Relaxed point defects in Zr36Cd18N19 (Amm2)

Each is one defect in a periodic cell, named by the atoms that it adds and removes. Nearby atoms may have rearranged, and its site needn't be the most stable one. Unless it was free, the lattice is the bulk crystal's, which may come from another functional.

One N vacancy (Cd18N18Zr36), relaxed in r2SCAN:
72
Lattice="0 9.8742 0 0 -4.9371 -9.0776 -13.717 0 0" pbc="T T T"
Cd -9.144 -3.291 -8.304
Cd -4.573 -3.291 -8.304
Cd 0 -3.29 -8.305
Cd -9.145 0 -8.305
Cd -4.572 0 -8.305
Cd 0 0 -8.303
Cd -9.144 3.291 -8.304
Cd -4.573 3.291 -8.304
Cd 0 3.29 -8.305
Zr -11.431 -1.646 -6.954
Zr -6.858 -1.646 -6.955
Zr -2.286 -1.646 -6.954
Zr -11.431 1.646 -6.954
Zr -6.858 1.646 -6.955
Zr -2.286 1.646 -6.954
Zr -11.431 4.937 -6.954
Zr -6.858 4.937 -6.953
Zr -2.286 4.937 -6.954
N -11.431 0 -5.435
N -6.858 0 -5.436
N -2.286 0 -5.435
N -11.431 3.291 -5.435
N -6.858 3.291 -5.434
N -2.286 3.291 -5.435
N -11.431 6.583 -5.435
N -6.858 6.583 -5.434
N -2.286 6.583 -5.435
Zr -9.144 0 -5.227
Zr -4.573 0 -5.227
Zr 0 0 -5.227
Zr -9.145 3.291 -5.227
Zr -4.572 3.291 -5.227
Zr 0 3.291 -5.227
Zr -9.145 6.583 -5.227
Zr -4.572 6.583 -5.227
Zr 0 6.583 -5.227
Zr -11.431 -1.646 -3.856
Zr -6.858 -1.645 -3.856
Zr -2.286 -1.646 -3.856
Zr -11.431 1.646 -3.856
Zr -6.858 1.645 -3.856
Zr -2.286 1.646 -3.856
Zr -11.431 4.937 -3.857
Zr -6.858 4.937 -3.856
Zr -2.286 4.937 -3.857
N -9.145 -1.645 -3.648
N -4.572 -1.645 -3.648
N 0 -1.645 -3.648
N -9.145 1.645 -3.648
N -4.572 1.645 -3.648
N 0 1.645 -3.648
N -9.144 4.937 -3.648
N -4.572 4.937 -3.648
N 0 4.937 -3.648
Zr -9.145 0 -2.128
Zr -4.572 0 -2.128
Zr 0 0 -2.128
Zr -9.145 3.291 -2.129
Zr -4.572 3.291 -2.129
Zr 0 3.291 -2.129
Zr -9.145 6.583 -2.129
Zr -4.572 6.583 -2.129
Zr 0 6.583 -2.129
Cd -11.431 1.646 -0.779
Cd -6.858 1.645 -0.779
Cd -2.286 1.646 -0.779
Cd -11.431 4.937 -0.778
Cd -6.858 4.937 -0.778
Cd -2.286 4.937 -0.778
Cd -11.431 8.228 -0.779
Cd -6.858 8.229 -0.779
Cd -2.286 8.228 -0.779
